Relaxed surfaces of AgAs3 (I-42d)

Miller indices refer to the conventional cell with roughly a = 6.0 Å, c = 11.0 Å. A slab's termination, or an adsorbate's site, needn't be the most stable one. Unless it was free, the lattice is the bulk crystal's, which may come from another functional.

A (100) slab (8 Ag and 24 As atoms), relaxed in r2SCAN+rVV10 with the first 12 atoms held:
32
Lattice="5.901 0 0 0 11.0878 0 0 0 26.3528" pbc="T T F"
As 2.951 0 11.701
As 0 2.772 11.701
Ag 2.951 5.544 11.701
Ag 0 8.316 11.701
As 4.426 1.386 13.101
As 1.4 4.158 13.176
As 1.551 9.702 13.176
As 4.426 6.93 13.252
Ag 0 0 14.652
Ag 2.951 2.772 14.652
As 0 5.544 14.652
As 2.951 8.316 14.652
As 1.262 3.426 7.781
As 5.61 1.574 7.885
As 0.074 5.453 8.696
As 2.365 8.66 8.706
Ag 3.518 2.641 8.825
Ag 0.347 10.23 9.181
As 1.319 1.616 9.774
As 1.482 6.879 10.103
As 4.629 4.354 10.35
As 4.031 9.411 10.277
As 4.223 9.898 16.003
As 4.821 3.867 16.076
As 1.468 1.335 16.25
As 1.631 7.159 16.579
Ag 2.603 4.686 17.171
Ag 5.333 8.185 17.528
As 0.585 3.116 17.647
As 2.877 10.997 17.657
As 3.241 7.118 18.467
As 1.688 8.969 18.572

A (001) slab (12 Ag and 36 As atoms), relaxed in r2SCAN+rVV10 with the first 16 atoms held:
48
Lattice="8.3453 0 0 0 8.3453 0 0 0 29.6458" pbc="T T F"
As 8.292 2.033 12.744
As 4.226 2.14 12.744
As 4.119 6.206 12.744
As 0.053 6.312 12.744
As 0 0 14.13
Ag 4.173 0 14.13
Ag 0 4.173 14.13
As 4.173 4.173 14.13
As 2.033 0.053 15.516
As 2.14 4.119 15.516
As 6.206 4.226 15.516
As 6.312 8.292 15.516
As 2.086 2.086 16.902
Ag 6.259 2.086 16.902
Ag 2.086 6.259 16.902
As 6.259 6.259 16.902
As 0.907 2.092 7.314
As 3.26 2.085 7.312
As 5.085 6.261 7.312
As 7.439 6.253 7.314
Ag 0 0 8.494
Ag 4.173 4.173 8.488
As 4.173 0 8.585
As 0 4.173 8.589
As 6.217 0.078 9.968
As 6.298 4.092 9.969
As 2.047 4.253 9.969
As 2.128 8.267 9.968
Ag 2.086 2.088 11.36
As 6.257 2.085 11.357
As 2.088 6.261 11.357
Ag 6.259 6.257 11.36
As 0.051 2.132 18.314
As 4.14 2.069 18.268
As 8.294 6.213 18.314
As 4.205 6.277 18.268
As 4.173 0 19.571
Ag 0 0 19.746
As 0 4.173 19.679
Ag 4.173 4.173 19.766
As 2.199 0.018 21.061
As 6.147 8.327 21.061
As 6.351 3.921 21.157
As 1.994 4.425 21.157
Ag 3.292 2.277 21.83
Ag 5.053 6.068 21.83
As 5.805 1.94 22.409
As 2.54 6.406 22.409

A (211) slab (8 Ag and 24 As atoms), relaxed in r2SCAN+rVV10 with the first 12 atoms held:
32
Lattice="6.9387 0 0 -0.589 10.8371 0 0 0 24.3811" pbc="T T F"
Ag 1.92 6.154 10.409
As 6.465 6.983 10.697
As 0.96 2.274 11.051
As 5.569 3.024 11.306
As 6.35 9.231 11.693
As 4.02 9.94 12.046
Ag 5.39 5.35 12.335
As 2.996 6.138 12.721
Ag 4.429 1.47 12.976
As 2.035 2.299 13.265
As 2.88 8.427 13.618
As 0.55 9.178 13.874
As 4.591 1.835 7.339
Ag -0.073 3.377 7.748
As 4.915 5.33 7.758
Ag 6.458 0.646 8.537
As 5.259 7.587 8.736
Ag 3.135 10.777 8.851
As 4.301 3.426 9.132
As 1.866 3.866 9.37
As 3.234 8.454 9.945
As 0.7 10.818 10.168
As 1.966 4.498 14.356
As 6.487 5.046 14.665
Ag 1.34 0.578 15.051
As 5.809 1.247 15.061
Ag 5.891 7.533 15.07
As 3.649 8.52 15.911
As 5.741 3.352 16.286
As 3.279 3.676 16.563
As 4.076 10.824 16.747
As 2.657 1.405 17.068

A (103) slab (8 Ag and 24 As atoms), relaxed in r2SCAN+rVV10 with the first 12 atoms held:
32
Lattice="5.901 0 0 -2.9505 10.4443 0 0 0 26.5376" pbc="T T F"
As -1.475 7.935 11.075
As 0 9.857 11.507
As 1.551 1.399 11.898
As 2.951 3.385 12.29
As 1.475 5.307 12.722
Ag 2.951 7.357 13.073
As 1.4 9.343 13.465
Ag 0 0.884 13.856
As 4.426 2.934 14.208
As 0 4.856 14.639
As -1.4 6.842 15.031
As 0 8.828 15.422
As -0.491 9.934 8.013
As -0.022 3.848 8.248
As 1.301 5.797 8.17
As 3.055 4.08 8.295
Ag 1.758 1.845 8.645
As -2.344 8.611 8.939
As 1.446 10.267 9.568
Ag -0.447 2.113 10.367
As 4.222 4.434 10.39
Ag 0.448 6.296 10.565
As 1.306 0.148 15.887
Ag 2.812 2.155 16.038
As 1.364 4.179 16.617
Ag 2.915 6.225 17.01
As 1.422 8.303 17.313
As 2.995 10.099 17.945
As 4.424 1.536 17.967
Ag -0.548 7.019 18.347
As -0.206 3.547 18.407
As 3.976 5.002 19.042

A (103) slab (8 Ag and 24 As atoms), relaxed in r2SCAN+rVV10 with the first 12 atoms held:
32
Lattice="5.901 0 0 -2.9505 10.4443 0 0 0 26.5376" pbc="T T F"
As -1.475 7.935 11.075
As 0 9.857 11.507
As 1.551 1.399 11.898
As 2.951 3.385 12.29
As 1.475 5.307 12.722
Ag 2.951 7.357 13.073
As 1.4 9.343 13.465
Ag 0 0.884 13.856
As 4.426 2.934 14.208
As 0 4.856 14.639
As -1.4 6.842 15.031
As 0 8.828 15.422
As -0.488 9.94 8.015
As 1.267 5.75 8.187
As -0.063 3.799 8.27
As 3.037 4.051 8.323
Ag 1.764 1.823 8.794
As -2.311 8.587 8.924
As 1.444 10.24 9.566
Ag -0.506 2.085 10.396
As 4.231 4.456 10.386
Ag 0.466 6.32 10.573
As 1.303 0.144 15.89
Ag 2.801 2.164 16.03
As 1.368 4.193 16.611
Ag 2.941 6.22 17.032
As 1.433 8.294 17.305
As 2.998 10.092 17.948
As 4.425 1.528 17.95
As -0.198 3.533 18.397
Ag -0.522 7.012 18.363
As 4.003 4.996 19.062

A (101) slab (12 Ag and 36 As atoms), relaxed in r2SCAN+rVV10 with the first 24 atoms held:
48
Lattice="6.9387 0 0 -1.9202 10.6819 0 0 0 30.6788" pbc="T T F"
As -0.115 1.684 11.691
As 2.394 7.025 11.691
Ag 4.429 1.179 12.409
Ag 0 6.52 12.409
As 3.354 3.397 13.06
As -1.075 8.738 13.06
Ag 0.96 2.809 13.712
Ag 3.469 8.15 13.712
As -0.179 4.974 14.429
As 2.33 10.315 14.429
As 4.429 4.439 15.014
As 0 9.78 15.014
As 0.781 1.18 15.665
As 3.29 6.521 15.665
As 5.39 0.728 16.316
As 0.96 6.069 16.316
As 4.314 2.863 16.901
As -0.115 8.204 16.901
Ag 1.92 2.358 17.618
Ag 4.429 7.699 17.618
As 0.845 4.576 18.27
As 3.354 9.917 18.27
Ag 5.39 3.988 18.921
Ag 0.96 9.329 18.921
As 5.75 3.003 7.654
Ag 6.12 0.602 8.03
Ag 3.77 1.879 8.939
As 2.27 3.947 9.107
Ag -1.175 7 9.146
As 4.642 9.181 9.21
As 0.003 3.161 9.718
As 2.333 8.399 9.653
As 1.372 10.555 10.455
As 5.836 5.105 10.671
As 3.41 4.867 11.086
As -0.986 10.231 11.091
As 4.07 6.158 19.65
As 1.932 0.896 19.707
As 6.56 0.318 19.993
As 1.767 5.44 20.357
As 0.558 7.546 20.722
As 5.34 2.262 20.889
As 5.254 7.064 21.601
As 4.441 9.441 21.932
As 2.035 1.705 21.988
As 0.134 3.333 21.979
Ag 1.672 9.437 22.118
As -0.585 10.405 23.195
